Relaxed surfaces of PaNiRhGa2 (P4/nmm)

Miller indices refer to the conventional cell with roughly a = 4.2 Å, c = 9.6 Å. A slab's termination, or an adsorbate's site, needn't be the most stable one. Unless it was free, the lattice is the bulk crystal's, which may come from another functional.

A (112) slab (12 Ga, 6 Ni, 6 Pa and 6 Rh atoms), relaxed in RPBE with the first 10 atoms held:
30
Lattice="5.918 0 0 0 11.5375 0 0 0 21.8281" pbc="T T F"
Ni 2.959 3.056 10.29
Ga 2.959 8.924 10.35
Ga 1.479 1.215 10.914
Ga 4.438 1.215 10.914
Pa 0 4.13 10.932
Rh 1.479 6.984 10.914
Rh 4.438 6.984 10.914
Pa 0 9.839 10.896
Ga 2.959 5.044 11.478
Ni 2.959 10.913 11.538
Ga 0 11.101 7.523
Ga 1.609 3.083 8.173
Ga 4.309 3.083 8.173
Rh 1.468 9.272 8.341
Rh 4.45 9.272 8.341
Ni 0 4.873 8.496
Pa 2.959 11.517 8.62
Pa 2.959 5.963 8.716
Ga 0 7.204 8.679
Ni 0 1.415 8.933
Ni 0 1.016 12.895
Ga 0 6.764 13.149
Pa 2.959 8.006 13.112
Pa 2.959 2.452 13.208
Ni 0 9.096 13.333
Rh 1.468 4.696 13.487
Rh 4.45 4.696 13.487
Ga 1.609 10.885 13.655
Ga 4.309 10.885 13.655
Ga 0 2.867 14.305

A (112) slab with C added as an adsorbate (1 C, 12 Ga, 6 Ni, 6 Pa and 6 Rh atoms), relaxed in RPBE with the first 18 atoms held:
31
Lattice="5.918 0 0 0 11.5375 0 0 0 21.8281" pbc="T T F"
Ga 0 11.101 6.273
Ga 1.609 3.083 6.923
Ga 4.309 3.083 6.923
Rh 1.468 9.272 7.091
Rh 4.45 9.272 7.091
Ni 0 4.873 7.246
Ga 0 7.205 7.429
Pa 2.959 11.517 7.37
Pa 2.959 5.963 7.466
Ni 0 1.415 7.683
Ni 2.959 3.056 9.04
Ga 2.959 8.924 9.1
Pa 0 9.839 9.646
Ga 1.479 1.215 9.664
Ga 4.438 1.215 9.664
Pa 0 4.13 9.682
Rh 1.479 6.984 9.664
Rh 4.438 6.984 9.664
Ga 2.935 5.027 10.307
Ni 3.066 10.859 10.442
Ni 0.071 1.988 11.613
Ga 0.088 7.331 11.844
Pa 3.072 8.176 11.921
Rh 1.026 5 12.028
Pa 2.668 2.654 12.143
Ni 5.689 9.627 12.161
Rh 4.055 5.823 12.34
Ga 1.418 11.371 12.254
Ga 4.302 11.528 12.521
C 4.569 1.992 12.916
Ga 5.29 3.825 13.473

A (112) slab with C added as an adsorbate (1 C, 12 Ga, 6 Ni, 6 Pa and 6 Rh atoms), relaxed in RPBE with the first 18 atoms held:
31
Lattice="5.918 0 0 0 11.5375 0 0 0 21.8281" pbc="T T F"
Ga 0 11.101 6.273
Ga 1.609 3.083 6.923
Ga 4.309 3.083 6.923
Rh 1.468 9.272 7.091
Rh 4.45 9.272 7.091
Ni 0 4.873 7.246
Ga 0 7.205 7.429
Pa 2.959 11.517 7.37
Pa 2.959 5.963 7.466
Ni 0 1.415 7.683
Ni 2.959 3.056 9.04
Ga 2.959 8.924 9.1
Pa 0 9.839 9.646
Ga 1.479 1.215 9.664
Ga 4.438 1.215 9.664
Pa 0 4.13 9.682
Rh 1.479 6.984 9.664
Rh 4.438 6.984 9.664
Ni 3.031 10.952 10.231
Ga 2.957 5.05 10.301
Ni 5.803 1.174 11.665
Ga 5.824 6.865 11.827
Pa 2.97 2.494 11.963
Pa 2.843 7.977 11.993
Rh 1.369 4.813 12.203
Ni 0.013 9.214 12.227
Ga 1.544 11.079 12.236
Rh 4.391 4.757 12.295
Ga 4.192 11.154 12.589
C 4.222 9.207 13
Ga 0.003 2.985 13.122
